Relaxed structures from a DFT study of the reaction O-AlCl2* + OH → O-AlCl(OH)* + Cl (ligand's substitution by a radical; following O-H* + AlCl3 → O-AlCl2* + HCl; the grafted Al is bonded to one O and one OH of the surface) on α-cristobalite SiO2(101) with 4.9 single silanols per nm²

They can include metastable forms, forms that only their symmetry keeps from distorting, and reference structures, such as a clean host or a free molecule. Many lattices were held, and may come from another functional. Learned potentials proposed many of the starting structures, and made any amorphous part.

A slab (1 Al, 2 Cl, 16 H, 65 O and 32 Si atoms, net moment 1 μB), relaxed in r2SCAN+rVV10 with the first 40 atoms held:
116
Lattice="12.8567 0 0 -2.0524 12.6918 0 0 0 25" pbc="T T F"
H 7.08 2.814 6
H 3.353 5.987 6
H -0.375 9.16 6
H 8.755 12.333 6
H 1.73 0.184 6.474
H 10.859 3.357 6.474
H 7.132 6.53 6.474
H 3.405 9.703 6.474
O 5.86 1.102 7.332
O 2.133 4.275 7.332
O 11.262 7.448 7.332
O 7.535 10.621 7.332
Si 6.589 2.542 7.355
Si 2.862 5.715 7.355
Si -0.866 8.888 7.355
Si 8.264 12.061 7.355
Si 2.254 0.294 7.843
O 9.266 0.518 7.774
Si 11.383 3.467 7.843
O 5.539 3.691 7.774
Si 7.656 6.64 7.843
O 1.812 6.864 7.774
Si 3.929 9.813 7.843
O 10.942 10.037 7.774
O 0 2.816 7.898
O 9.129 5.989 7.898
O 5.402 9.162 7.898
O 1.675 12.335 7.898
Si 5.232 0.017 8.345
O 2.383 1.84 8.29
Si 1.505 3.19 8.345
O 11.512 5.013 8.29
Si 10.634 6.363 8.345
O 7.785 8.186 8.29
Si 6.907 9.536 8.345
O 4.058 11.358 8.29
O 7.806 2.577 8.414
O 4.078 5.75 8.414
O 0.351 8.923 8.414
O 9.48 12.096 8.414
Si 1.648 8.063 8.848
Si 9.106 1.72 8.853
O 10.409 2.674 8.869
Si 5.378 4.894 8.856
O 6.683 5.847 8.867
O 2.952 9.019 8.868
Si 10.785 11.239 8.854
O -0.774 12.201 8.864
O 5.238 0.679 9.821
O 1.531 3.843 9.817
O 10.627 7 9.83
O 6.949 10.16 9.832
O 1.423 7.452 10.325
O 8.915 1.142 10.356
O 5.179 4.339 10.363
O 10.631 10.668 10.356
O 0.041 2.199 11.218
Si 0.838 3.61 11.249
O 1.728 11.704 11.211
Si 4.549 0.431 11.256
O 9.193 5.365 11.304
Si 9.977 6.785 11.291
O 5.485 8.49 11.253
Si 6.288 9.891 11.274
O 3.555 1.638 11.641
O -0.173 4.823 11.575
O 8.972 8.005 11.632
O 5.251 11.111 11.573
Si 1.923 7.672 11.847
Si 9.401 1.36 11.888
Si 5.654 4.547 11.9
Si -1.749 10.907 11.891
O 10.868 0.753 12.149
O 7.116 3.909 12.131
O 3.39 7.037 12.057
O 2.073 9.244 12.171
O -0.286 10.295 12.181
O -1.639 12.483 12.234
O 9.486 2.919 12.275
O 5.777 6.104 12.309
O 5.743 0.434 12.369
Si 12.417 1.152 12.366
O 1.99 3.623 12.384
Si 8.654 4.303 12.412
O 11.159 6.812 12.393
Si 4.912 7.468 12.388
O 7.421 9.944 12.423
Si 1.281 10.643 12.37
Si 5.017 12.276 12.649
Si -0.392 5.928 12.744
O 8.347 0.538 12.831
Si 3.315 2.785 12.769
O 4.6 3.761 12.846
O 0.887 6.92 12.837
Si 8.789 9.133 12.792
O 10.029 10.165 12.831
O -0.213 1.846 13.824
O 5.137 8.159 13.828
O 1.712 11.269 13.777
O 8.809 4.928 13.899
O 4.631 11.483 14.091
H 0.693 1.806 14.169
O 2.93 2.136 14.207
H 9.707 5.105 14.212
O -0.724 5.188 14.154
H -0.426 4.276 14.258
O 8.687 8.486 14.267
H 5.214 10.741 14.326
H 8.019 7.809 14.413
H 4.437 8.55 14.401
H 3.565 1.581 14.676
Al 2.904 11.143 14.999
O 3.575 9.606 15.45
Cl 5.167 0.432 16.066
H 3.196 9.134 16.194
Cl 1.418 11.325 16.885

A slab (1 Al, 1 Cl, 16 H, 65 O and 32 Si atoms), relaxed in r2SCAN+rVV10 with the first 40 atoms held:
115
Lattice="12.8567 0 0 -2.0524 12.6918 0 0 0 25" pbc="T T F"
H 7.08 2.814 6
H 3.353 5.987 6
H -0.375 9.16 6
H 8.755 12.333 6
H 1.73 0.184 6.474
H 10.859 3.357 6.474
H 7.132 6.53 6.474
H 3.405 9.703 6.474
O 5.86 1.102 7.332
O 2.133 4.275 7.332
O 11.262 7.448 7.332
O 7.535 10.621 7.332
Si 6.589 2.542 7.355
Si 2.862 5.715 7.355
Si -0.866 8.888 7.355
Si 8.264 12.061 7.355
Si 2.254 0.294 7.843
O 9.266 0.518 7.774
Si 11.383 3.467 7.843
O 5.539 3.691 7.774
Si 7.656 6.64 7.843
O 1.812 6.864 7.774
Si 3.929 9.813 7.843
O 10.942 10.037 7.774
O 0 2.816 7.898
O 9.129 5.989 7.898
O 5.402 9.162 7.898
O 1.675 12.335 7.898
Si 5.232 0.017 8.345
O 2.383 1.84 8.29
Si 1.505 3.19 8.345
O 11.512 5.013 8.29
Si 10.634 6.363 8.345
O 7.785 8.186 8.29
Si 6.907 9.536 8.345
O 4.058 11.358 8.29
O 7.806 2.577 8.414
O 4.078 5.75 8.414
O 0.351 8.923 8.414
O 9.48 12.096 8.414
Si 1.645 8.062 8.846
Si 9.107 1.72 8.853
O 10.409 2.674 8.868
Si 5.377 4.896 8.86
O 6.684 5.846 8.865
O 2.952 9.016 8.868
Si 10.784 11.238 8.853
O -0.774 12.198 8.863
O 5.24 0.667 9.827
O 1.538 3.836 9.82
O 10.635 7.004 9.826
O 6.963 10.153 9.833
O 1.401 7.441 10.315
O 8.917 1.143 10.357
O 5.177 4.373 10.378
O 10.617 10.662 10.351
O 0.059 2.178 11.213
O 5.497 8.464 11.226
O 1.718 11.689 11.208
Si 4.548 0.411 11.26
Si 0.853 3.59 11.254
O 9.205 5.341 11.265
Si 9.981 6.766 11.28
Si 6.296 9.867 11.266
O -0.166 4.798 11.579
O 8.966 7.973 11.634
O 5.26 11.09 11.555
O 3.569 1.624 11.652
Si 1.904 7.658 11.834
Si 9.405 1.358 11.889
Si 5.642 4.568 11.922
Si 11.094 10.889 11.885
O 3.373 7.019 12.024
O 10.875 0.759 12.147
O 7.113 3.945 12.136
O 2.063 9.228 12.156
O -0.303 10.262 12.161
O -1.641 12.462 12.237
O 9.47 2.914 12.288
O 5.744 0.393 12.374
Si 12.429 1.14 12.366
O 2 3.6 12.392
Si 8.659 4.311 12.399
O 5.743 6.118 12.379
O 11.154 6.782 12.391
Si 4.877 7.487 12.376
O 7.415 9.909 12.429
Si 1.261 10.621 12.359
Si 5.033 12.253 12.631
Si -0.394 5.904 12.744
O 8.355 0.519 12.822
Si 3.326 2.763 12.789
O 0.879 6.903 12.832
Si 8.786 9.101 12.794
O 10.012 10.149 12.824
O 4.602 3.752 12.856
O -0.192 1.835 13.821
O 5.02 8.311 13.764
O 1.672 11.238 13.774
O 8.839 4.979 13.868
O 4.658 11.427 14.066
H 0.707 1.773 14.178
O 2.945 2.111 14.222
H 9.744 5.081 14.196
O -0.728 5.166 14.154
H 5.189 10.622 14.222
H -0.402 4.266 14.276
O 8.696 8.449 14.267
H 8.214 7.621 14.367
H 4.297 8.505 14.398
H 3.563 1.552 14.718
Al 2.96 11.189 14.901
O 3.385 9.621 15.492
Cl 4.84 0.161 16.204
H 3.002 9.227 16.275

A slab (1 Al, 1 Cl, 16 H, 65 O and 32 Si atoms), relaxed in r2SCAN+rVV10 with the first 40 atoms held:
115
Lattice="12.8567 0 0 -2.0524 12.6918 0 0 0 25" pbc="T T F"
H 7.08 2.814 6
H 3.353 5.987 6
H -0.375 9.16 6
H 8.755 12.333 6
H 1.73 0.184 6.474
H 10.859 3.357 6.474
H 7.132 6.53 6.474
H 3.405 9.703 6.474
O 5.86 1.102 7.332
O 2.133 4.275 7.332
O 11.262 7.448 7.332
O 7.535 10.621 7.332
Si 6.589 2.542 7.355
Si 2.862 5.715 7.355
Si -0.866 8.888 7.355
Si 8.264 12.061 7.355
Si 2.254 0.294 7.843
O 9.266 0.518 7.774
Si 11.383 3.467 7.843
O 5.539 3.691 7.774
Si 7.656 6.64 7.843
O 1.812 6.864 7.774
Si 3.929 9.813 7.843
O 10.942 10.037 7.774
O 0 2.816 7.898
O 9.129 5.989 7.898
O 5.402 9.162 7.898
O 1.675 12.335 7.898
Si 5.232 0.017 8.345
O 2.383 1.84 8.29
Si 1.505 3.19 8.345
O 11.512 5.013 8.29
Si 10.634 6.363 8.345
O 7.785 8.186 8.29
Si 6.907 9.536 8.345
O 4.058 11.358 8.29
O 7.806 2.577 8.414
O 4.078 5.75 8.414
O 0.351 8.923 8.414
O 9.48 12.096 8.414
Si 1.645 8.062 8.845
Si 9.107 1.72 8.856
O 10.409 2.673 8.867
Si 5.378 4.896 8.859
O 6.683 5.848 8.865
O 2.954 9.014 8.869
Si 10.784 11.238 8.854
O -0.774 12.198 8.864
O 5.235 0.67 9.822
O 1.539 3.832 9.822
O 10.648 7.007 9.823
O 6.956 10.155 9.835
O 1.392 7.446 10.314
O 8.92 1.151 10.365
O 5.182 4.375 10.378
O 10.615 10.658 10.351
O 0.068 2.166 11.218
O 9.211 5.331 11.24
O 5.499 8.482 11.25
O 1.739 11.681 11.222
Si 4.548 0.416 11.258
Si 0.86 3.58 11.259
Si 9.988 6.756 11.269
Si 6.312 9.88 11.281
O 3.561 1.624 11.645
O -0.165 4.786 11.581
O 8.966 7.957 11.619
O 5.275 11.093 11.594
Si 1.899 7.656 11.832
Si 9.408 1.363 11.898
Si 5.639 4.561 11.925
Si -1.758 10.875 11.886
O 3.371 7.006 11.998
O 7.118 3.957 12.145
O -0.294 10.256 12.148
O 10.876 0.764 12.158
O 2.066 9.22 12.168
O -1.647 12.447 12.243
O 9.473 2.92 12.303
O 5.755 0.419 12.357
Si 12.436 1.131 12.374
O 2.004 3.595 12.399
Si 8.666 4.319 12.39
O 5.734 6.114 12.39
O 11.154 6.771 12.388
Si 4.869 7.479 12.356
O 7.438 9.905 12.433
Si 1.268 10.616 12.372
Si -0.393 5.894 12.743
Si 5.03 12.271 12.65
O 8.355 0.535 12.838
Si 3.325 2.748 12.804
O 0.882 6.891 12.83
Si 8.797 9.074 12.791
O 10.025 10.12 12.824
O 4.602 3.744 12.853
O 4.95 8.347 13.742
O -0.174 1.823 13.828
O 8.871 5.021 13.846
O 1.653 11.228 13.791
O 4.609 11.478 14.092
H 0.73 1.761 14.175
O 2.978 2.088 14.23
H 9.779 5.05 14.182
O -0.74 5.158 14.152
O 8.672 8.384 14.244
H 5.011 10.595 14.21
H -0.386 4.271 14.291
H 8.478 7.441 14.283
H 4.469 8.058 14.525
H 3.632 1.517 14.705
Al 2.884 11.546 14.932
O 4.752 0.478 15.468
H 5.179 0.829 16.249
Cl 3.238 9.988 16.33
